Relaxed structures: Al2WO6

In Al2WO6, every W atom was replaced by Mo or Te. Each began in the structure of Al2WO6, and the atoms and the lattice relaxed within its symmetry.

Al2WO6 (P-31m), relaxed in PBEsol (VASP):
{"group": "P-31m", "cell": {"a": 4.768, "c": 4.279}, "sites": [["Al", "2c", "1/3", "2/3", 0], ["O", "6k", 0, 0.3312, 0.2405], ["W", "1b", 0, 0, 0.5]]}

Al2WO6 (P-31m), relaxed in LDA (GPAW):
{"group": "P-31m", "cell": {"a": 4.73, "c": 4.239}, "sites": [["Al", "2c", "1/3", "2/3", 0], ["O", "6k", 0, 0.3302, 0.2414], ["W", "1b", 0, 0, 0.5]]}

Al2WO6 (P-31m), relaxed in WC (SIESTA):
{"group": "P-31m", "cell": {"a": 4.785, "c": 4.272}, "sites": [["Al", "2c", "1/3", "2/3", 0], ["O", "6k", 0, 0.3315, 0.2417], ["W", "1b", 0, 0, 0.5]]}

Al2MoO6 (P-31m), relaxed in HSE06 (VASP):
{"group": "P-31m", "cell": {"a": 4.744, "c": 4.249}, "sites": [["Al", "2c", "1/3", "2/3", 0], ["Mo", "1b", 0, 0, 0.5], ["O", "6k", 0, 0.3292, 0.2413]]}

Al2MoO6 (P-31m), relaxed in r2SCAN (VASP):
{"group": "P-31m", "cell": {"a": 4.758, "c": 4.262}, "sites": [["Al", "2c", "1/3", "2/3", 0], ["Mo", "1b", 0, 0, 0.5], ["O", "6k", 0, 0.3312, 0.24]]}

Al2MoO6 (P-31m), relaxed in LDA (GPAW):
{"group": "P-31m", "cell": {"a": 4.729, "c": 4.22}, "sites": [["Al", "2c", "1/3", "2/3", 0], ["Mo", "1b", 0, 0, 0.5], ["O", "6k", 0, 0.3295, 0.2416]]}

Al2MoO6 (P-31m), relaxed in WC (SIESTA):
{"group": "P-31m", "cell": {"a": 4.788, "c": 4.258}, "sites": [["Al", "2c", "1/3", "2/3", 0], ["Mo", "1b", 0, 0, 0.5], ["O", "6k", 0, 0.3311, 0.2415]]}

Al2TeO6 (P-31m), relaxed in PBEsol (VASP):
{"group": "P-31m", "cell": {"a": 4.787, "c": 4.24}, "sites": [["Al", "2c", "1/3", "2/3", 0], ["O", "6k", 0, 0.3374, 0.2426], ["Te", "1b", 0, 0, 0.5]]}

Al2TeO6 (P-31m), relaxed in r2SCAN (VASP):
{"group": "P-31m", "cell": {"a": 4.76, "c": 4.231}, "sites": [["Al", "2c", "1/3", "2/3", 0], ["O", "6k", 0, 0.3356, 0.2424], ["Te", "1b", 0, 0, 0.5]]}

Al2TeO6 (P-31m), relaxed in LDA (GPAW):
{"group": "P-31m", "cell": {"a": 4.741, "c": 4.196}, "sites": [["Al", "2c", "1/3", "2/3", 0], ["O", "6k", 0, 0.3354, 0.244], ["Te", "1b", 0, 0, 0.5]]}
